Relaxed structures from a DFT study of the reaction C6H15OSi* + H* → C6H16OSi at a full inhibitor layer of butyl(dimethylamino)dimethylsilane (bound by SiMe2(nBu)(NMe2) + H* → SiC6H15* + C2H7N; 2.7 per nm²) on amorphous Al2O3 with 7.2 OH per nm²

They can include metastable forms and reference structures, such as a clean host or a free molecule. Learned potentials proposed many of the starting structures, and made any amorphous part.

A slab (Al36C18H56O61Si3), relaxed in r2SCAN+rVV10 with the first 52 atoms held:
174
Lattice="10.3634 0 0 -0.0736 10.699 0 0 0 32.5" pbc="T T F"
H 0.559 4.656 6
H 9.607 0.713 6.199
H 5.632 10.403 6.731
O 0.467 5.129 6.829
O 9.748 10.666 6.761
H 9.216 6.821 7.071
O 5.081 10.394 7.52
H 5.85 3.325 7.611
H 1.074 0.032 7.696
O 8.667 6.339 7.703
O 9.895 2.857 7.856
O 7.309 9.059 7.923
O 7.394 1.112 8.008
O 5.21 2.731 8.013
O 2.407 3.369 8.13
Al 9.449 4.684 8.081
Al 1.776 5.05 8.104
O 2.843 6.349 8.106
Al 8.641 10.293 8.097
O 1.708 0.529 8.281
Al 1.059 2.227 8.485
Al 5.694 1.061 8.626
O 7.882 4.029 8.639
O 9.609 8.793 8.656
Al 8.473 2.212 8.85
Al 5.698 9.097 8.78
Al 8.071 7.672 8.858
O 3.776 9.044 9.201
Al 3.864 3.176 9.336
O 0.419 4.942 9.326
O 9.387 0.712 9.424
Al 3.141 7.388 9.432
O 4.031 1.361 9.509
O 6.329 7.542 9.528
Al 2.936 10.63 9.5
O 5.972 10.427 9.972
Al 6.879 4.149 10.114
O 0.801 2.328 10.245
O 5.134 4.168 10.174
Al 10.305 8.272 10.16
O 1.593 7.613 10.329
O 9.011 7.104 10.36
O 7.605 2.534 10.503
O 2.728 4.054 10.619
Al 0.226 0.58 10.739
O 4.096 6.629 10.674
Al 0.954 4.024 10.781
O 1.936 10.629 10.955
O 7.274 5.504 11.122
Al 5.875 6.843 11.183
O 9.971 9.604 11.252
Al 4.009 4.947 11.604
Al 5.889 10.119 11.638
Al 8.889 5.93 11.697
O 10.055 4.546 11.954
Al 8.012 1.815 12.088
Al 1.994 7.273 12.088
O 9.741 1.323 12.219
O 6.377 8.448 12.184
O 4.39 10.53 12.491
O 6.889 0.547 12.582
O 2.471 5.649 12.566
O 5.237 5.966 12.613
O 0.276 7.439 12.679
Al 2.554 10.393 12.703
O 4.511 3.566 12.762
Al 10.09 9.135 12.898
O 2.74 8.532 13.076
O 7.623 3.118 13.177
O 2.297 1.432 13.318
O 8.619 5.941 13.504
O 0.878 10.223 13.544
Al 0.393 1.203 13.723
Al 3.482 2.593 13.819
Al 6.006 3.335 13.779
Al 9.68 4.37 13.811
Al 7.067 8.51 13.861
Al 5.343 0.241 14.03
O 8.815 8.639 13.973
Al 2.268 5.36 14.314
Al 5.129 6.142 14.315
O 0.291 2.913 14.36
O 5.057 1.913 14.492
O 0.547 5.514 14.535
Al 9.969 7.048 14.459
H 1.234 3.252 14.677
O 2.618 3.74 14.791
O 6.495 7.144 14.781
O 6.593 9.978 14.788
O 6.043 4.719 14.906
O 3.5 6.569 14.857
O 3.816 10.038 14.882
O 9.406 0.913 14.953
Al 2.846 8.327 14.956
Al 7.636 5.637 15.081
O 0.997 8.029 15.209
O 8.642 4.151 15.324
Al 8.025 10.647 15.66
Al 9.126 2.518 15.846
H 3.712 10.303 15.807
O 8.854 6.751 15.935
H 0.915 8.135 16.167
O 7.541 1.582 16.276
H 8.553 7.586 16.343
O 2.996 8.469 16.712
H 6.839 1.848 16.875
H 4.957 2.819 16.948
O 8.481 9.492 16.86
H 3.868 5.069 17.082
H 6.128 8.275 17.063
O 10.03 2.584 17.296
H 2.485 2.993 17.329
H 1.288 5.192 17.348
H 5.025 0.197 17.486
H 1.093 9.694 17.629
H 6.055 4.018 17.653
H 5.431 6.787 17.726
H 0.546 0.646 17.801
C 5.122 3.472 17.811
H 8.51 5.273 17.948
C 5.551 7.862 17.893
C 3.945 4.425 17.966
Si 3.889 8.706 18.047
H 3.361 0.445 18.05
C 2.629 3.689 18.164
C 0.471 10.348 18.246
C 4.199 10.56 18.212
C 1.404 4.606 18.27
Si 9.102 9.679 18.383
Si 10.227 3.584 18.569
H 5.236 2.846 18.702
H 7.815 3.887 18.817
C 8.662 4.58 18.778
H 4.12 5.09 18.819
H 9.945 7.396 18.789
H 6.144 7.989 18.801
H 8.05 1.13 18.918
H 2.711 3.073 19.068
H 1.545 5.331 19.081
H 4.658 0.139 19.196
H 8.253 7.491 19.213
H 0.953 10.416 19.225
C 8.039 0.121 19.336
C 9.2 8.036 19.281
H 1.892 8.151 19.335
H 6.941 10.442 19.297
C 2.962 8.044 19.544
H 3.137 6.963 19.58
H 8.652 5.157 19.703
H 0.929 1.901 20.094
C 0.136 2.646 20.168
H 8.325 0.198 20.387
H 9.595 2.14 20.505
H 5.212 6.592 20.534
H 5.382 9.093 20.662
C 9.58 8.229 20.757
H 0.099 8.878 20.84
H 0.423 3.359 20.948
C 3.274 8.671 20.908
H 2.996 9.732 20.89
H 0.316 6.399 21.007
H 8.772 8.762 21.273
C 4.731 8.552 21.359
H 8.988 6.285 21.46
C 9.868 6.937 21.512
C 5.218 7.114 21.493
H 2.641 8.207 21.674
H 6.24 7.078 21.877
H 4.582 6.551 22.181
H 4.841 9.061 22.322
C 10.23 7.18 22.971
H 0.742 7.829 23.055
H 0.09 6.248 23.493
H 9.408 7.67 23.5

A slab (Al36C18H56O61Si3), relaxed in r2SCAN+rVV10 with the first 52 atoms held:
174
Lattice="10.3634 0 0 -0.0736 10.699 0 0 0 32.5" pbc="T T F"
H 0.559 4.656 6
H 9.607 0.713 6.199
H 5.632 10.403 6.731
O 0.467 5.129 6.829
O 9.748 10.666 6.761
H 9.216 6.821 7.071
O 5.081 10.394 7.52
H 5.85 3.325 7.611
H 1.074 0.032 7.696
O 8.667 6.339 7.703
O 9.895 2.857 7.856
O 7.309 9.059 7.923
O 7.394 1.112 8.008
O 5.21 2.731 8.013
O 2.407 3.369 8.13
Al 9.449 4.684 8.081
Al 1.776 5.05 8.104
O 2.843 6.349 8.106
Al 8.641 10.293 8.097
O 1.708 0.529 8.281
Al 1.059 2.227 8.485
Al 5.694 1.061 8.626
O 7.882 4.029 8.639
O 9.609 8.793 8.656
Al 8.473 2.212 8.85
Al 5.698 9.097 8.78
Al 8.071 7.672 8.858
O 3.776 9.044 9.201
Al 3.864 3.176 9.336
O 0.419 4.942 9.326
O 9.387 0.712 9.424
Al 3.141 7.388 9.432
O 4.031 1.361 9.509
O 6.329 7.542 9.528
Al 2.936 10.63 9.5
O 5.972 10.427 9.972
Al 6.879 4.149 10.114
O 0.801 2.328 10.245
O 5.134 4.168 10.174
Al 10.305 8.272 10.16
O 1.593 7.613 10.329
O 9.011 7.104 10.36
O 7.605 2.534 10.503
O 2.728 4.054 10.619
Al 0.226 0.58 10.739
O 4.096 6.629 10.674
Al 0.954 4.024 10.781
O 1.936 10.629 10.955
O 7.274 5.504 11.122
Al 5.875 6.843 11.183
O 9.971 9.604 11.252
Al 4.009 4.947 11.604
Al 5.89 10.126 11.645
Al 8.889 5.93 11.698
O 10.054 4.546 11.953
Al 8.021 1.817 12.087
Al 1.99 7.273 12.089
O 9.748 1.322 12.218
O 6.374 8.45 12.188
O 4.386 10.516 12.516
O 6.898 0.553 12.57
O 2.465 5.646 12.557
O 5.236 5.964 12.614
O 0.271 7.435 12.677
Al 2.545 10.382 12.696
O 4.519 3.564 12.762
Al 10.082 9.132 12.897
O 2.737 8.525 13.087
O 7.647 3.122 13.185
O 2.304 1.415 13.327
O 8.614 5.933 13.508
O 0.876 10.215 13.538
Al 0.397 1.195 13.723
Al 3.49 2.583 13.812
Al 6.019 3.322 13.777
Al 9.667 4.364 13.809
Al 7.061 8.513 13.867
O 8.812 8.633 13.973
Al 5.315 0.221 14.061
O 0.29 2.91 14.35
Al 2.26 5.35 14.299
Al 5.131 6.128 14.317
O 5.061 1.904 14.486
O 0.543 5.513 14.537
Al 9.963 7.048 14.456
H 1.241 3.247 14.659
O 2.611 3.728 14.771
O 6.488 7.143 14.784
O 6.596 9.992 14.783
O 6.051 4.705 14.908
O 3.496 6.543 14.853
O 3.843 9.985 14.944
O 9.421 0.904 14.956
Al 2.849 8.299 14.97
Al 7.639 5.63 15.094
O 0.993 8.035 15.212
O 8.663 4.154 15.352
Al 8.013 10.68 15.662
Al 9.188 2.523 15.856
O 8.84 6.771 15.928
H 3.804 10.143 15.9
H 0.883 8.178 16.162
O 7.585 1.626 16.287
H 8.53 7.606 16.326
O 3.028 8.403 16.733
H 6.889 1.88 16.897
H 4.838 3.121 16.872
O 8.373 9.529 16.892
H 2.729 1.78 16.979
H 2.57 4.252 17.239
H 5.921 7.104 17.192
O 10.177 2.538 17.255
H 4.71 5.805 17.348
H 5.063 1.463 17.428
H 0.065 5.705 17.509
C 4.647 2.441 17.711
C 5.122 6.702 17.821
C 3.134 2.274 17.872
H 0.91 9.286 17.895
H 0.583 0.296 18.033
H 5.396 9.86 17.991
C 2.388 3.589 18.093
Si 3.797 8.002 18.11
Si 0.541 3.442 18.398
H 9.078 5.09 18.45
C 10.17 5.152 18.413
Si 8.859 9.692 18.464
C 0.334 10.01 18.475
H 2.939 1.591 18.709
C 4.646 9.551 18.729
H 6.432 3.025 18.829
H 5.57 6.394 18.771
H 8.567 7.255 18.805
H 8.455 1.39 18.858
H 3.931 10.369 18.851
C 5.348 2.949 18.964
H 2.797 4.101 18.973
H 7.002 0.409 19.148
H 1.578 7.687 19.099
H 4.994 3.943 19.238
C 8.086 0.451 19.272
H 0.137 5.728 19.279
H 2.544 6.263 19.32
C 2.577 7.355 19.394
C 8.35 8.151 19.394
H 7.256 8.196 19.482
H 0.749 10.011 19.487
H 5.168 9.42 19.679
H 5.173 2.282 19.812
C 0.312 2.697 20.101
H 0.636 1.656 20.16
H 8.289 0.467 20.346
H 9.633 2.737 20.424
H 7.451 5.671 20.371
H 3.863 5.14 20.73
H 9.998 7.647 20.69
H 0.902 3.27 20.823
H 4.965 7.401 20.847
C 2.836 7.78 20.847
C 8.979 8.038 20.79
H 2.901 8.872 20.897
H 8.974 5.238 21.143
H 9.087 9.032 21.241
C 8.01 5.724 21.309
C 4.093 7.174 21.471
H 1.98 7.501 21.474
C 3.997 5.668 21.676
C 8.192 7.164 21.769
H 7.21 7.622 21.936
H 7.465 5.139 22.052
H 4.898 5.27 22.145
H 3.145 5.417 22.314
H 4.28 7.657 22.436
H 8.702 7.172 22.739

A slab (Al36C12H40O60Si2), relaxed in r2SCAN+rVV10 with the first 52 atoms held:
150
Lattice="10.3634 0 0 -0.0736 10.699 0 0 0 32.5" pbc="T T F"
H 0.559 4.656 6
H 9.607 0.713 6.199
H 5.632 10.403 6.731
O 0.467 5.129 6.829
O 9.748 10.666 6.761
H 9.216 6.821 7.071
O 5.081 10.394 7.52
H 5.85 3.325 7.611
H 1.074 0.032 7.696
O 8.667 6.339 7.703
O 9.895 2.857 7.856
O 7.309 9.059 7.923
O 7.394 1.112 8.008
O 5.21 2.731 8.013
O 2.407 3.369 8.13
Al 9.449 4.684 8.081
Al 1.776 5.05 8.104
O 2.843 6.349 8.106
Al 8.641 10.293 8.097
O 1.708 0.529 8.281
Al 1.059 2.227 8.485
Al 5.694 1.061 8.626
O 7.882 4.029 8.639
O 9.609 8.793 8.656
Al 8.473 2.212 8.85
Al 5.698 9.097 8.78
Al 8.071 7.672 8.858
O 3.776 9.044 9.201
Al 3.864 3.176 9.336
O 0.419 4.942 9.326
O 9.387 0.712 9.424
Al 3.141 7.388 9.432
O 4.031 1.361 9.509
O 6.329 7.542 9.528
Al 2.936 10.63 9.5
O 5.972 10.427 9.972
Al 6.879 4.149 10.114
O 0.801 2.328 10.245
O 5.134 4.168 10.174
Al 10.305 8.272 10.16
O 1.593 7.613 10.329
O 9.011 7.104 10.36
O 7.605 2.534 10.503
O 2.728 4.054 10.619
Al 0.226 0.58 10.739
O 4.096 6.629 10.674
Al 0.954 4.024 10.781
O 1.936 10.629 10.955
O 7.274 5.504 11.122
Al 5.875 6.843 11.183
O 9.971 9.604 11.252
Al 4.009 4.947 11.604
Al 8.882 5.929 11.698
Al 5.952 10.145 11.686
O 10.087 4.573 11.974
Al 1.965 7.243 12.045
Al 8.084 1.772 12.061
O 9.846 1.38 12.214
O 6.339 8.408 12.192
O 7.318 0.281 12.402
O 2.48 5.654 12.588
O 5.22 5.956 12.62
O 4.458 10.566 12.624
O 0.287 7.468 12.714
Al 2.575 10.414 12.661
O 4.517 3.541 12.787
O 2.761 8.541 12.906
Al 10.061 9.168 12.893
O 7.572 2.992 13.199
O 2.311 1.422 13.337
O 8.653 5.947 13.507
O 0.899 10.205 13.556
Al 0.433 1.212 13.724
Al 3.49 2.582 13.845
Al 5.992 3.25 13.826
Al 9.763 4.425 13.837
Al 7.053 8.56 13.845
O 8.824 8.657 14.011
Al 2.307 5.376 14.334
Al 5.156 6.15 14.317
Al 5.008 0.055 14.384
O 0.339 2.941 14.364
Al 9.989 7.102 14.495
O 4.998 1.838 14.557
O 0.6 5.589 14.587
H 1.272 3.262 14.705
Al 2.842 8.355 14.686
O 2.658 3.764 14.814
O 6.516 7.157 14.777
O 6.533 10.026 14.763
O 9.435 0.925 14.936
O 6.057 4.706 14.907
O 3.504 6.648 14.887
Al 7.656 5.635 15.058
O 3.686 9.78 15.119
O 8.69 4.163 15.307
O 1.106 8.098 15.301
Al 8.061 0.009 15.593
Al 9.188 2.531 15.838
H 0.797 8.88 15.78
O 8.855 6.768 15.931
O 7.585 1.639 16.27
H 8.513 7.606 16.294
O 8.409 9.521 16.779
H 6.884 1.873 16.882
H 4.907 2.654 17.009
H 2.753 1.452 17.137
O 10.171 2.548 17.238
H 2.71 3.939 17.245
H 0.376 5.656 17.46
H 5.059 1.052 17.738
C 4.668 2.066 17.903
C 3.142 1.98 18.017
C 2.466 3.345 18.134
H 0.707 10.189 18.116
H 0.603 8.413 18.192
Si 0.61 3.37 18.391
C 0.096 5.165 18.395
Si 8.726 9.461 18.394
H 9.376 5.26 18.491
H 8.154 7.068 18.541
C 0.215 9.346 18.613
H 8.545 1.189 18.791
H 2.889 1.354 18.882
H 6.782 8.093 18.934
H 6.426 2.703 19.038
H 2.875 3.895 18.991
H 7.034 0.32 19.134
C 5.336 2.687 19.124
C 7.86 7.959 19.106
C 8.123 0.284 19.232
H 0.553 5.713 19.224
H 5.013 3.719 19.268
H 7.249 5.211 19.656
H 0.509 9.372 19.665
H 5.093 2.13 20.033
H 0.487 1.551 20.095
C 0.255 2.619 20.07
H 8.357 0.299 20.299
H 9.569 2.732 20.353
C 8.122 7.747 20.602
C 7.475 5.278 20.723
H 9.174 7.474 20.749
H 0.861 3.11 20.837
H 8.518 4.983 20.858
H 6.187 6.961 21.113
H 7.975 8.692 21.136
H 6.849 4.546 21.235
C 7.238 6.684 21.256
H 7.414 6.693 22.336

A molecule (C6H16OSi), relaxed in r2SCAN+rVV10:
24
C6H16OSi
O 1.677 -0.293 -0.819
H 2.45 0.037 -1.279
Si 0.22 0.426 -1.165
C -0.162 0.23 -2.983
H -1.111 0.706 -3.243
H 0.613 0.685 -3.605
H -0.231 -0.824 -3.258
C 0.273 2.243 -0.735
H -0.696 2.717 -0.909
H 1.008 2.775 -1.344
H 0.536 2.399 0.313
C 0.589 -1.872 2.101
C 0.166 -0.409 2.129
C -1.121 -0.13 1.352
C -1.058 -0.475 -0.142
H 0.873 -2.183 1.095
H -0.221 -2.521 2.444
H 1.45 -2.044 2.749
H 0.979 0.205 1.73
H 0.017 -0.092 3.166
H -1.379 0.928 1.464
H -1.939 -0.691 1.819
H -0.902 -1.551 -0.281
H -2.033 -0.264 -0.599
